Relaxed structures from a DFT study of an adlayer of CN on Al-terminated Al3Ta(110)

They can include metastable forms and reference structures, such as a clean host or a free molecule. Learned potentials proposed many of the starting structures, and made any amorphous part.

A slab (Al66CNTa18), relaxed in rev-vdW-DF2 with the first 48 atoms held:
86
Lattice="10.8783 0 0 -2.7196 12.8247 0 0 0 25" pbc="T T F"
Al 1.36 2.138 6
Al 4.079 2.138 6
Al 6.799 2.138 6
Al 9.518 2.138 6
Al -1.36 6.412 6
Al 1.36 6.412 6
Al 4.079 6.412 6
Al 6.799 6.412 6
Al -1.36 10.687 6
Al 1.36 10.687 6
Al 4.079 10.687 6
Al 6.799 10.687 6
Al 0 0 7.36
Ta 2.72 0 7.36
Al 5.439 0 7.36
Ta 8.159 0 7.36
Ta 0 4.275 7.36
Al 2.72 4.275 7.36
Ta 5.439 4.275 7.36
Al 8.159 4.275 7.36
Al 0 8.55 7.36
Ta 2.72 8.55 7.36
Al 5.439 8.55 7.36
Ta 8.159 8.55 7.36
Al 1.36 2.138 8.72
Al 4.079 2.138 8.72
Al 6.799 2.138 8.72
Al 9.518 2.138 8.72
Al -1.36 6.412 8.72
Al 1.36 6.412 8.72
Al 4.079 6.412 8.72
Al 6.799 6.412 8.72
Al -1.36 10.687 8.72
Al 1.36 10.687 8.72
Al 4.079 10.687 8.72
Al 6.799 10.687 8.72
Ta 0 0 10.079
Al 2.72 0 10.079
Ta 5.439 0 10.079
Al 8.159 0 10.079
Al 0 4.275 10.079
Ta 2.72 4.275 10.079
Al 5.439 4.275 10.079
Ta 8.159 4.275 10.079
Ta 0 8.55 10.079
Al 2.72 8.55 10.079
Ta 5.439 8.55 10.079
Al 8.159 8.55 10.079
Al 1.369 2.141 11.445
Al 4.07 2.143 11.448
Al 6.793 2.141 11.419
Al 9.526 2.14 11.419
Al 1.359 6.419 11.41
Al 4.083 6.422 11.409
Al 6.8 6.418 11.408
Al 9.516 6.416 11.409
Al -1.369 10.672 11.404
Al 1.368 10.672 11.405
Al 4.083 10.683 11.415
Al 6.795 10.683 11.413
Ta 0 4.291 12.767
Ta 5.441 4.295 12.768
Ta 2.721 8.537 12.792
Ta 8.159 8.541 12.785
Ta 0 12.793 12.831
Ta 5.438 12.807 12.773
Al 2.72 4.317 12.916
Al 8.159 4.274 13.002
Al -0.001 8.521 13.006
Al 5.441 8.545 13.013
Al 2.742 12.822 13.009
Al 8.135 12.819 13.009
Al 6.799 6.409 14.044
Al 9.518 6.405 14.047
Al -1.373 10.64 14.042
Al 1.372 10.64 14.044
Al 6.842 2.127 14.063
Al 9.478 2.126 14.061
Al 1.358 6.406 14.06
Al 4.086 6.409 14.059
Al 4.087 10.675 14.056
Al 6.792 10.675 14.055
Al 1.204 2.322 14.167
Al 4.239 2.33 14.172
C 2.724 0.893 14.64
N 2.724 1.865 15.459

A slab (Al66CNTa18), relaxed in rev-vdW-DF2 with the first 48 atoms held:
86
Lattice="10.8783 0 0 -2.7196 12.8247 0 0 0 25" pbc="T T F"
Al 1.36 2.138 6
Al 4.079 2.138 6
Al 6.799 2.138 6
Al 9.518 2.138 6
Al -1.36 6.412 6
Al 1.36 6.412 6
Al 4.079 6.412 6
Al 6.799 6.412 6
Al -1.36 10.687 6
Al 1.36 10.687 6
Al 4.079 10.687 6
Al 6.799 10.687 6
Al 0 0 7.36
Ta 2.72 0 7.36
Al 5.439 0 7.36
Ta 8.159 0 7.36
Ta 0 4.275 7.36
Al 2.72 4.275 7.36
Ta 5.439 4.275 7.36
Al 8.159 4.275 7.36
Al 0 8.55 7.36
Ta 2.72 8.55 7.36
Al 5.439 8.55 7.36
Ta 8.159 8.55 7.36
Al 1.36 2.138 8.72
Al 4.079 2.138 8.72
Al 6.799 2.138 8.72
Al 9.518 2.138 8.72
Al -1.36 6.412 8.72
Al 1.36 6.412 8.72
Al 4.079 6.412 8.72
Al 6.799 6.412 8.72
Al -1.36 10.687 8.72
Al 1.36 10.687 8.72
Al 4.079 10.687 8.72
Al 6.799 10.687 8.72
Ta 0 0 10.079
Al 2.72 0 10.079
Ta 5.439 0 10.079
Al 8.159 0 10.079
Al 0 4.275 10.079
Ta 2.72 4.275 10.079
Al 5.439 4.275 10.079
Ta 8.159 4.275 10.079
Ta 0 8.55 10.079
Al 2.72 8.55 10.079
Ta 5.439 8.55 10.079
Al 8.159 8.55 10.079
Al 1.36 2.134 11.414
Al 4.081 2.14 11.412
Al 6.798 2.142 11.41
Al 9.519 2.136 11.414
Al -1.358 6.417 11.415
Al 1.359 6.409 11.412
Al 4.079 6.409 11.411
Al 6.798 6.418 11.414
Al -1.363 10.689 11.427
Al 1.356 10.689 11.41
Al 4.082 10.69 11.416
Al 6.803 10.687 11.423
Ta 8.153 0.003 12.776
Ta 0.003 4.265 12.798
Ta 5.438 4.276 12.788
Ta 2.717 8.541 12.785
Ta 8.162 8.563 12.752
Ta 0.007 12.822 12.777
Al 5.442 0.007 12.996
Al 2.721 4.269 13.001
Al 8.159 4.278 13.008
Al -0.007 8.563 13.024
Al 5.444 8.561 13.023
Al 8.161 12.781 12.971
Al 4.082 2.131 14.048
Al 6.802 2.133 14.046
Al 9.516 2.122 14.05
Al 1.353 6.409 14.047
Al 4.087 6.413 14.047
Al 6.813 6.431 14.049
Al 1.386 10.701 14.044
Al 1.362 2.12 14.053
Al 9.504 6.428 14.052
Al 4.064 10.699 14.052
Al -1.3 10.693 14.176
Al 6.737 10.694 14.155
C 7.933 10.829 15.807
N -1.839 10.868 16.238

A slab (Al66CNTa18), relaxed in rev-vdW-DF2 with the first 48 atoms held:
86
Lattice="10.8783 0 0 -2.7196 12.8247 0 0 0 25" pbc="T T F"
Al 1.36 2.138 6
Al 4.079 2.138 6
Al 6.799 2.138 6
Al 9.518 2.138 6
Al -1.36 6.412 6
Al 1.36 6.412 6
Al 4.079 6.412 6
Al 6.799 6.412 6
Al -1.36 10.687 6
Al 1.36 10.687 6
Al 4.079 10.687 6
Al 6.799 10.687 6
Al 0 0 7.36
Ta 2.72 0 7.36
Al 5.439 0 7.36
Ta 8.159 0 7.36
Ta 0 4.275 7.36
Al 2.72 4.275 7.36
Ta 5.439 4.275 7.36
Al 8.159 4.275 7.36
Al 0 8.55 7.36
Ta 2.72 8.55 7.36
Al 5.439 8.55 7.36
Ta 8.159 8.55 7.36
Al 1.36 2.138 8.72
Al 4.079 2.138 8.72
Al 6.799 2.138 8.72
Al 9.518 2.138 8.72
Al -1.36 6.412 8.72
Al 1.36 6.412 8.72
Al 4.079 6.412 8.72
Al 6.799 6.412 8.72
Al -1.36 10.687 8.72
Al 1.36 10.687 8.72
Al 4.079 10.687 8.72
Al 6.799 10.687 8.72
Ta 0 0 10.079
Al 2.72 0 10.079
Ta 5.439 0 10.079
Al 8.159 0 10.079
Al 0 4.275 10.079
Ta 2.72 4.275 10.079
Al 5.439 4.275 10.079
Ta 8.159 4.275 10.079
Ta 0 8.55 10.079
Al 2.72 8.55 10.079
Ta 5.439 8.55 10.079
Al 8.159 8.55 10.079
Al 1.359 2.141 11.397
Al 4.08 2.138 11.41
Al 6.801 2.133 11.397
Al 1.362 6.413 11.414
Al 4.081 6.416 11.41
Al 6.802 6.412 11.414
Al 9.518 6.407 11.414
Al -1.363 10.688 11.415
Al 1.358 10.683 11.411
Al 4.078 10.687 11.414
Al 6.799 10.692 11.414
Al 9.519 2.138 11.458
Ta 2.715 0.001 12.786
Ta 8.144 0.008 12.772
Ta 0.016 4.267 12.772
Ta 5.446 4.274 12.786
Ta 2.721 8.55 12.789
Ta 8.16 8.55 12.796
Al 10.862 0.041 13.025
Al 8.177 4.234 13.026
Al 2.73 4.284 12.99
Al 0.001 8.546 13.005
Al 5.441 8.554 13.005
Al 2.711 12.816 12.99
Al 4.081 2.137 14.049
Al 6.784 2.112 14.026
Al 1.378 2.163 14.026
Al -1.349 6.396 14.054
Al 1.359 6.4 14.051
Al 4.082 6.412 14.052
Al 6.806 6.406 14.051
Al -1.364 10.694 14.051
Al 1.36 10.688 14.052
Al 4.083 10.7 14.051
Al 6.792 10.704 14.054
Al 9.52 2.137 14.272
C 9.528 2.13 16.243
N 9.536 2.122 17.411

A slab (Al66C4N4Ta18), relaxed in rev-vdW-DF2 with the first 48 atoms held:
92
Lattice="10.8783 0 0 -2.7196 12.8247 0 0 0 25" pbc="T T F"
Al 1.36 2.138 6
Al 4.079 2.138 6
Al 6.799 2.138 6
Al 9.518 2.138 6
Al -1.36 6.412 6
Al 1.36 6.412 6
Al 4.079 6.412 6
Al 6.799 6.412 6
Al -1.36 10.687 6
Al 1.36 10.687 6
Al 4.079 10.687 6
Al 6.799 10.687 6
Al 0 0 7.36
Ta 2.72 0 7.36
Al 5.439 0 7.36
Ta 8.159 0 7.36
Ta 0 4.275 7.36
Al 2.72 4.275 7.36
Ta 5.439 4.275 7.36
Al 8.159 4.275 7.36
Al 0 8.55 7.36
Ta 2.72 8.55 7.36
Al 5.439 8.55 7.36
Ta 8.159 8.55 7.36
Al 1.36 2.138 8.72
Al 4.079 2.138 8.72
Al 6.799 2.138 8.72
Al 9.518 2.138 8.72
Al -1.36 6.412 8.72
Al 1.36 6.412 8.72
Al 4.079 6.412 8.72
Al 6.799 6.412 8.72
Al -1.36 10.687 8.72
Al 1.36 10.687 8.72
Al 4.079 10.687 8.72
Al 6.799 10.687 8.72
Ta 0 0 10.079
Al 2.72 0 10.079
Ta 5.439 0 10.079
Al 8.159 0 10.079
Al 0 4.275 10.079
Ta 2.72 4.275 10.079
Al 5.439 4.275 10.079
Ta 8.159 4.275 10.079
Ta 0 8.55 10.079
Al 2.72 8.55 10.079
Ta 5.439 8.55 10.079
Al 8.159 8.55 10.079
Al 1.348 2.146 11.404
Al 4.093 2.145 11.416
Al 6.809 2.143 11.438
Al 9.512 2.136 11.444
Al 1.369 6.388 11.407
Al 4.089 6.396 11.407
Al 6.795 6.422 11.418
Al 9.502 6.396 11.396
Al 4.057 10.673 11.415
Al 6.825 10.673 11.423
Al -1.337 10.691 11.461
Al 1.346 10.702 11.531
Ta 2.702 0.038 12.767
Ta 0.004 4.283 12.785
Ta 5.439 4.284 12.779
Al -0.048 8.382 12.819
Ta 2.676 8.546 12.832
Ta 8.166 8.551 12.752
Ta 5.443 12.797 12.802
Al 8.156 4.304 12.936
Al 2.7 12.769 12.886
Al 2.727 4.26 13.006
Al -2.704 12.786 12.952
Al 5.446 8.513 13.071
Al 1.377 2.134 14.036
Al 4.048 2.135 14.05
Al 1.373 6.346 14.077
Al 4.085 6.38 14.056
Al 6.821 6.411 14.069
Al 9.499 6.421 14.079
Al 6.767 10.625 14.143
Al 4.123 10.654 14.122
Al 6.668 2.284 14.161
Al 9.637 2.316 14.168
C 1.43 9.392 14.209
Al -1.224 10.532 14.187
C 8.169 0.84 14.631
N 0.568 9.979 14.935
Al 0.999 11.868 14.972
N 8.164 1.792 15.475
C 7.951 10.97 15.752
C 3.226 11.331 15.779
N -1.844 11.154 16.198
N 2.338 11.833 16.392

A slab (Al66C4N4Ta18), relaxed in rev-vdW-DF2 with the first 48 atoms held:
92
Lattice="10.8783 0 0 -2.7196 12.8247 0 0 0 25" pbc="T T F"
Al 1.36 2.138 6
Al 4.079 2.138 6
Al 6.799 2.138 6
Al 9.518 2.138 6
Al -1.36 6.412 6
Al 1.36 6.412 6
Al 4.079 6.412 6
Al 6.799 6.412 6
Al -1.36 10.687 6
Al 1.36 10.687 6
Al 4.079 10.687 6
Al 6.799 10.687 6
Al 0 0 7.36
Ta 2.72 0 7.36
Al 5.439 0 7.36
Ta 8.159 0 7.36
Ta 0 4.275 7.36
Al 2.72 4.275 7.36
Ta 5.439 4.275 7.36
Al 8.159 4.275 7.36
Al 0 8.55 7.36
Ta 2.72 8.55 7.36
Al 5.439 8.55 7.36
Ta 8.159 8.55 7.36
Al 1.36 2.138 8.72
Al 4.079 2.138 8.72
Al 6.799 2.138 8.72
Al 9.518 2.138 8.72
Al -1.36 6.412 8.72
Al 1.36 6.412 8.72
Al 4.079 6.412 8.72
Al 6.799 6.412 8.72
Al -1.36 10.687 8.72
Al 1.36 10.687 8.72
Al 4.079 10.687 8.72
Al 6.799 10.687 8.72
Ta 0 0 10.079
Al 2.72 0 10.079
Ta 5.439 0 10.079
Al 8.159 0 10.079
Al 0 4.275 10.079
Ta 2.72 4.275 10.079
Al 5.439 4.275 10.079
Ta 8.159 4.275 10.079
Ta 0 8.55 10.079
Al 2.72 8.55 10.079
Ta 5.439 8.55 10.079
Al 8.159 8.55 10.079
Al 1.366 2.127 11.418
Al 4.074 2.125 11.409
Al 6.804 2.137 11.421
Al 9.515 2.139 11.417
Al -1.354 6.415 11.434
Al 1.357 6.413 11.434
Al 4.08 6.408 11.438
Al 6.795 6.411 11.438
Al -1.364 10.688 11.415
Al 1.366 10.69 11.416
Al 4.09 10.697 11.442
Al 6.789 10.698 11.44
Ta 2.727 8.56 12.743
Ta 8.154 8.555 12.746
Ta 8.157 0.024 12.79
Ta -0.002 4.244 12.809
Ta 5.439 4.236 12.808
Ta 0.003 12.819 12.751
Al 5.439 8.539 12.857
Al 0.002 8.572 12.93
Al 2.716 4.28 13.03
Al 8.157 4.255 12.969
Al -2.69 12.788 13.025
Al 2.694 12.796 13.029
Al 4.041 2.094 14.05
Al 1.388 2.085 14.067
Al 9.618 2.109 14.136
Al 1.443 6.556 14.142
Al 9.437 6.553 14.139
Al -1.312 10.683 14.072
Al 1.318 10.683 14.073
Al 6.704 2.109 14.162
Al 3.969 6.567 14.16
Al 6.908 6.565 14.157
Al 3.931 10.504 14.177
Al 6.955 10.502 14.176
C 5.441 5.102 14.638
C 5.443 11.955 14.599
C -0.003 5.077 14.664
N 5.445 10.991 15.438
N -0.004 6.029 15.5
N 5.444 6.07 15.463
C 8.38 2.316 15.729
N 7.272 2.344 16.158

A slab (Al66C4N4Ta18), relaxed in rev-vdW-DF2 with the first 48 atoms held:
92
Lattice="10.8783 0 0 -2.7196 12.8247 0 0 0 25" pbc="T T F"
Al 1.36 2.138 6
Al 4.079 2.138 6
Al 6.799 2.138 6
Al 9.518 2.138 6
Al -1.36 6.412 6
Al 1.36 6.412 6
Al 4.079 6.412 6
Al 6.799 6.412 6
Al -1.36 10.687 6
Al 1.36 10.687 6
Al 4.079 10.687 6
Al 6.799 10.687 6
Al 0 0 7.36
Ta 2.72 0 7.36
Al 5.439 0 7.36
Ta 8.159 0 7.36
Ta 0 4.275 7.36
Al 2.72 4.275 7.36
Ta 5.439 4.275 7.36
Al 8.159 4.275 7.36
Al 0 8.55 7.36
Ta 2.72 8.55 7.36
Al 5.439 8.55 7.36
Ta 8.159 8.55 7.36
Al 1.36 2.138 8.72
Al 4.079 2.138 8.72
Al 6.799 2.138 8.72
Al 9.518 2.138 8.72
Al -1.36 6.412 8.72
Al 1.36 6.412 8.72
Al 4.079 6.412 8.72
Al 6.799 6.412 8.72
Al -1.36 10.687 8.72
Al 1.36 10.687 8.72
Al 4.079 10.687 8.72
Al 6.799 10.687 8.72
Ta 0 0 10.079
Al 2.72 0 10.079
Ta 5.439 0 10.079
Al 8.159 0 10.079
Al 0 4.275 10.079
Ta 2.72 4.275 10.079
Al 5.439 4.275 10.079
Ta 8.159 4.275 10.079
Ta 0 8.55 10.079
Al 2.72 8.55 10.079
Ta 5.439 8.55 10.079
Al 8.159 8.55 10.079
Al 4.087 2.148 11.434
Al 6.806 2.147 11.443
Al 9.52 2.14 11.444
Al 1.351 2.151 11.422
Al 1.371 6.393 11.41
Al 4.087 6.4 11.41
Al 6.795 6.419 11.415
Al 9.5 6.394 11.392
Al -1.335 10.695 11.423
Al 4.054 10.668 11.421
Al 6.818 10.671 11.411
Al 1.348 10.704 11.544
Ta 2.698 0.065 12.749
Ta -0.004 4.288 12.765
Ta 5.443 4.285 12.762
Al -0.054 8.369 12.816
Ta 8.161 8.534 12.77
Ta 5.461 12.792 12.814
Al 8.154 4.308 12.918
Ta 2.667 8.548 12.861
Al 2.709 12.786 12.89
Al 0.024 0.015 13.039
Al 2.721 4.219 12.971
Al 5.442 8.504 13.053
Al -1.236 10.572 14.034
Al 6.871 10.626 14.047
Al 1.371 6.324 14.081
Al 4.078 6.365 14.058
Al 6.808 6.389 14.065
Al 9.506 6.391 14.077
Al 4.172 10.659 14.127
Al 1.342 2.141 14.176
Al 4.082 2.153 14.171
Al 6.673 2.323 14.165
Al 9.622 2.345 14.162
C 1.39 9.393 14.223
C 8.161 0.858 14.637
N 0.522 10.005 14.927
Al 1.012 11.878 14.915
N 8.153 1.815 15.472
C 2.913 2.382 15.837
C 3.23 11.321 15.766
N 1.812 2.378 16.282
N 2.331 11.821 16.364

A slab (Al66C4N4Ta18), relaxed in rev-vdW-DF2 with the first 48 atoms held:
92
Lattice="10.8783 0 0 -2.7196 12.8247 0 0 0 25" pbc="T T F"
Al 1.36 2.138 6
Al 4.079 2.138 6
Al 6.799 2.138 6
Al 9.518 2.138 6
Al -1.36 6.412 6
Al 1.36 6.412 6
Al 4.079 6.412 6
Al 6.799 6.412 6
Al -1.36 10.687 6
Al 1.36 10.687 6
Al 4.079 10.687 6
Al 6.799 10.687 6
Al 0 0 7.36
Ta 2.72 0 7.36
Al 5.439 0 7.36
Ta 8.159 0 7.36
Ta 0 4.275 7.36
Al 2.72 4.275 7.36
Ta 5.439 4.275 7.36
Al 8.159 4.275 7.36
Al 0 8.55 7.36
Ta 2.72 8.55 7.36
Al 5.439 8.55 7.36
Ta 8.159 8.55 7.36
Al 1.36 2.138 8.72
Al 4.079 2.138 8.72
Al 6.799 2.138 8.72
Al 9.518 2.138 8.72
Al -1.36 6.412 8.72
Al 1.36 6.412 8.72
Al 4.079 6.412 8.72
Al 6.799 6.412 8.72
Al -1.36 10.687 8.72
Al 1.36 10.687 8.72
Al 4.079 10.687 8.72
Al 6.799 10.687 8.72
Ta 0 0 10.079
Al 2.72 0 10.079
Ta 5.439 0 10.079
Al 8.159 0 10.079
Al 0 4.275 10.079
Ta 2.72 4.275 10.079
Al 5.439 4.275 10.079
Ta 8.159 4.275 10.079
Ta 0 8.55 10.079
Al 2.72 8.55 10.079
Ta 5.439 8.55 10.079
Al 8.159 8.55 10.079
Al 4.056 2.128 11.428
Al 6.802 2.143 11.418
Al 9.535 2.153 11.424
Al 1.364 6.42 11.411
Al 4.089 6.419 11.438
Al 6.79 6.411 11.445
Al 9.508 6.412 11.415
Al -1.375 10.669 11.413
Al 1.372 10.665 11.413
Al 6.79 10.694 11.449
Al 1.361 2.144 11.458
Al 4.091 10.69 11.45
Ta 0.002 4.282 12.735
Ta 8.159 0.02 12.769
Ta 5.428 4.262 12.813
Ta 2.727 8.539 12.751
Ta 8.149 8.535 12.751
Ta 0.001 12.804 12.791
Al 2.692 4.318 12.916
Al 5.439 8.55 12.86
Al 8.179 4.238 12.964
Al -0.003 8.522 13.004
Al 0.005 0.003 13.067
Al 2.718 12.795 13.052
Al 4.204 2.258 14.142
Al -1.323 6.378 14.055
Al 1.314 6.391 14.064
Al -1.333 10.66 14.061
Al 1.328 10.654 14.062
Al 6.763 2.08 14.16
Al 9.548 2.133 14.154
Al 1.204 2.367 14.21
Al 3.914 6.602 14.187
Al 6.96 6.598 14.191
Al 3.914 10.486 14.209
Al 6.968 10.494 14.206
C 2.681 0.877 14.603
C 5.439 5.169 14.616
C 5.438 11.944 14.567
N 2.702 1.835 15.443
N 5.435 6.14 15.444
N 5.439 10.989 15.42
C 8.338 2.297 15.779
N 7.23 2.303 16.212

A slab (Al66C6N6Ta18), relaxed in rev-vdW-DF2 with the first 48 atoms held:
96
Lattice="10.8783 0 0 -2.7196 12.8247 0 0 0 25" pbc="T T F"
Al 1.36 2.138 6
Al 4.079 2.138 6
Al 6.799 2.138 6
Al 9.518 2.138 6
Al -1.36 6.412 6
Al 1.36 6.412 6
Al 4.079 6.412 6
Al 6.799 6.412 6
Al -1.36 10.687 6
Al 1.36 10.687 6
Al 4.079 10.687 6
Al 6.799 10.687 6
Al 0 0 7.36
Ta 2.72 0 7.36
Al 5.439 0 7.36
Ta 8.159 0 7.36
Ta 0 4.275 7.36
Al 2.72 4.275 7.36
Ta 5.439 4.275 7.36
Al 8.159 4.275 7.36
Al 0 8.55 7.36
Ta 2.72 8.55 7.36
Al 5.439 8.55 7.36
Ta 8.159 8.55 7.36
Al 1.36 2.138 8.72
Al 4.079 2.138 8.72
Al 6.799 2.138 8.72
Al 9.518 2.138 8.72
Al -1.36 6.412 8.72
Al 1.36 6.412 8.72
Al 4.079 6.412 8.72
Al 6.799 6.412 8.72
Al -1.36 10.687 8.72
Al 1.36 10.687 8.72
Al 4.079 10.687 8.72
Al 6.799 10.687 8.72
Ta 0 0 10.079
Al 2.72 0 10.079
Ta 5.439 0 10.079
Al 8.159 0 10.079
Al 0 4.275 10.079
Ta 2.72 4.275 10.079
Al 5.439 4.275 10.079
Ta 8.159 4.275 10.079
Ta 0 8.55 10.079
Al 2.72 8.55 10.079
Ta 5.439 8.55 10.079
Al 8.159 8.55 10.079
Al 4.081 2.143 11.425
Al 6.813 2.148 11.449
Al 1.387 6.393 11.409
Al 4.097 6.398 11.407
Al 6.798 6.418 11.415
Al 9.496 6.405 11.385
Al 6.792 10.632 11.397
Al 4.054 10.663 11.417
Al 9.534 2.144 11.463
Al 1.339 2.169 11.529
Al -1.322 10.658 11.456
Al 1.361 10.688 11.53
Ta 5.467 4.287 12.742
Ta 2.644 0.045 12.835
Ta -0.012 4.351 12.786
Al -0.041 8.356 12.801
Ta 2.682 8.548 12.833
Ta 8.162 8.556 12.754
Al 8.12 12.559 12.81
Ta 5.448 12.786 12.793
Al 2.76 4.223 12.876
Al 8.156 4.323 12.937
Al 2.711 12.79 12.919
Al 5.437 8.492 13.077
Al 4.085 2.152 14.137
Al 9.775 2.234 14.147
Al 4.087 6.346 14.064
Al 1.4 6.356 14.096
Al 6.805 6.409 14.067
Al 9.479 6.448 14.069
Al 4.114 10.658 14.126
C 1.369 0.878 14.183
Al 6.68 2.328 14.18
C 1.427 9.333 14.219
Al -1.226 10.403 14.246
Al 6.74 10.601 14.159
C 8.207 0.884 14.588
N 0.534 1.483 14.925
Al 1.192 3.343 14.923
Al 1.032 11.765 14.943
N 0.559 9.901 14.965
N 8.221 1.847 15.417
C 3.22 2.753 15.835
C 7.949 10.961 15.75
C 3.219 11.302 15.798
N -1.824 11.116 16.153
N 2.317 11.785 16.409
N 2.355 3.261 16.488

A slab (Al66C6N6Ta18), relaxed in rev-vdW-DF2 with the first 48 atoms held:
96
Lattice="10.8783 0 0 -2.7196 12.8247 0 0 0 25" pbc="T T F"
Al 1.36 2.138 6
Al 4.079 2.138 6
Al 6.799 2.138 6
Al 9.518 2.138 6
Al -1.36 6.412 6
Al 1.36 6.412 6
Al 4.079 6.412 6
Al 6.799 6.412 6
Al -1.36 10.687 6
Al 1.36 10.687 6
Al 4.079 10.687 6
Al 6.799 10.687 6
Al 0 0 7.36
Ta 2.72 0 7.36
Al 5.439 0 7.36
Ta 8.159 0 7.36
Ta 0 4.275 7.36
Al 2.72 4.275 7.36
Ta 5.439 4.275 7.36
Al 8.159 4.275 7.36
Al 0 8.55 7.36
Ta 2.72 8.55 7.36
Al 5.439 8.55 7.36
Ta 8.159 8.55 7.36
Al 1.36 2.138 8.72
Al 4.079 2.138 8.72
Al 6.799 2.138 8.72
Al 9.518 2.138 8.72
Al -1.36 6.412 8.72
Al 1.36 6.412 8.72
Al 4.079 6.412 8.72
Al 6.799 6.412 8.72
Al -1.36 10.687 8.72
Al 1.36 10.687 8.72
Al 4.079 10.687 8.72
Al 6.799 10.687 8.72
Ta 0 0 10.079
Al 2.72 0 10.079
Ta 5.439 0 10.079
Al 8.159 0 10.079
Al 0 4.275 10.079
Ta 2.72 4.275 10.079
Al 5.439 4.275 10.079
Ta 8.159 4.275 10.079
Ta 0 8.55 10.079
Al 2.72 8.55 10.079
Ta 5.439 8.55 10.079
Al 8.159 8.55 10.079
Al 4.082 2.147 11.418
Al 6.816 2.143 11.444
Al 1.382 6.395 11.434
Al 4.105 6.412 11.419
Al 6.808 6.413 11.446
Al 9.488 6.392 11.422
Al 6.773 10.649 11.422
Al -1.319 10.671 11.424
Al 4.046 10.668 11.425
Al 9.535 2.135 11.455
Al 1.344 2.172 11.517
Al 1.358 10.695 11.528
Ta -0.019 4.307 12.739
Ta 5.468 4.275 12.724
Ta 2.645 0.068 12.834
Al -0.043 8.331 12.848
Ta 8.152 8.548 12.781
Ta 2.663 8.61 12.843
Al 8.122 12.602 12.839
Ta 5.445 12.809 12.782
Al 2.749 4.256 12.872
Al 8.162 4.286 12.866
Al 2.717 12.805 12.913
Al 5.413 8.512 13.08
Al 4.072 2.175 14.129
Al 9.783 2.244 14.148
Al 4.03 6.381 14.092
Al -1.282 10.511 14.098
Al 6.852 10.656 14.142
C 1.395 0.913 14.201
Al 6.662 2.343 14.188
Al -1.16 6.215 14.239
Al 6.636 6.211 14.193
Al 1.425 6.405 14.161
C 1.364 9.367 14.214
Al 4.201 10.69 14.158
C 8.203 0.917 14.567
C 8.158 7.658 14.587
N 0.54 1.496 14.94
Al 1.194 3.366 14.899
Al 1.076 11.741 14.883
N 0.472 9.928 14.954
N 8.216 1.89 15.393
N 8.182 6.7 15.432
C 3.217 2.781 15.836
C 3.226 11.3 15.794
N 2.306 11.764 16.394
N 2.345 3.293 16.474

A slab (Al66C6N6Ta18), relaxed in rev-vdW-DF2 with the first 48 atoms held:
96
Lattice="10.8783 0 0 -2.7196 12.8247 0 0 0 25" pbc="T T F"
Al 1.36 2.138 6
Al 4.079 2.138 6
Al 6.799 2.138 6
Al 9.518 2.138 6
Al -1.36 6.412 6
Al 1.36 6.412 6
Al 4.079 6.412 6
Al 6.799 6.412 6
Al -1.36 10.687 6
Al 1.36 10.687 6
Al 4.079 10.687 6
Al 6.799 10.687 6
Al 0 0 7.36
Ta 2.72 0 7.36
Al 5.439 0 7.36
Ta 8.159 0 7.36
Ta 0 4.275 7.36
Al 2.72 4.275 7.36
Ta 5.439 4.275 7.36
Al 8.159 4.275 7.36
Al 0 8.55 7.36
Ta 2.72 8.55 7.36
Al 5.439 8.55 7.36
Ta 8.159 8.55 7.36
Al 1.36 2.138 8.72
Al 4.079 2.138 8.72
Al 6.799 2.138 8.72
Al 9.518 2.138 8.72
Al -1.36 6.412 8.72
Al 1.36 6.412 8.72
Al 4.079 6.412 8.72
Al 6.799 6.412 8.72
Al -1.36 10.687 8.72
Al 1.36 10.687 8.72
Al 4.079 10.687 8.72
Al 6.799 10.687 8.72
Ta 0 0 10.079
Al 2.72 0 10.079
Ta 5.439 0 10.079
Al 8.159 0 10.079
Al 0 4.275 10.079
Ta 2.72 4.275 10.079
Al 5.439 4.275 10.079
Ta 8.159 4.275 10.079
Ta 0 8.55 10.079
Al 2.72 8.55 10.079
Ta 5.439 8.55 10.079
Al 8.159 8.55 10.079
Al 6.825 2.15 11.429
Al 1.37 6.389 11.396
Al 4.114 6.421 11.401
Al 6.803 6.432 11.411
Al 6.749 10.663 11.371
Al 4.089 2.142 11.46
Al 9.539 2.123 11.505
Al 1.371 2.151 11.507
Al 9.468 6.357 11.457
Al -1.319 10.664 11.474
Al 1.35 10.695 11.5
Al 4.036 10.666 11.47
Ta 5.533 4.303 12.731
Ta 0.041 4.291 12.804
Al 8.196 4.271 12.834
Al -0.15 8.223 12.79
Ta 8.099 8.614 12.758
Al 8.067 12.553 12.784
Ta 5.412 12.804 12.764
Al 5.43 0.112 12.941
Al 2.847 4.352 12.878
Ta 2.61 8.517 12.85
Ta -0.088 12.806 12.857
Al 5.362 8.571 13.067
Al 6.777 6.344 14.089
Al 4.155 6.396 14.072
Al 6.62 10.648 14.143
Al 4.122 2.191 14.191
Al 6.685 2.345 14.201
Al 1.526 6.326 14.194
Al 4.012 10.742 14.182
C 1.26 0.49 14.259
Al 9.884 2.265 14.317
C 1.219 8.923 14.26
Al 1.636 2.628 14.402
C 8.513 7.525 14.387
Al -1.21 10.397 14.379
Al 1.49 11.115 14.441
C 8.233 0.925 14.531
N 0.471 1.199 15.018
Al -0.999 5.295 14.983
N 0.436 9.604 15.059
N 8.464 6.552 15.213
N 8.242 1.88 15.386
C 7.809 10.862 15.751
C 0.793 6.174 16.095
N -1.972 10.939 16.188
N -0.048 5.673 16.764
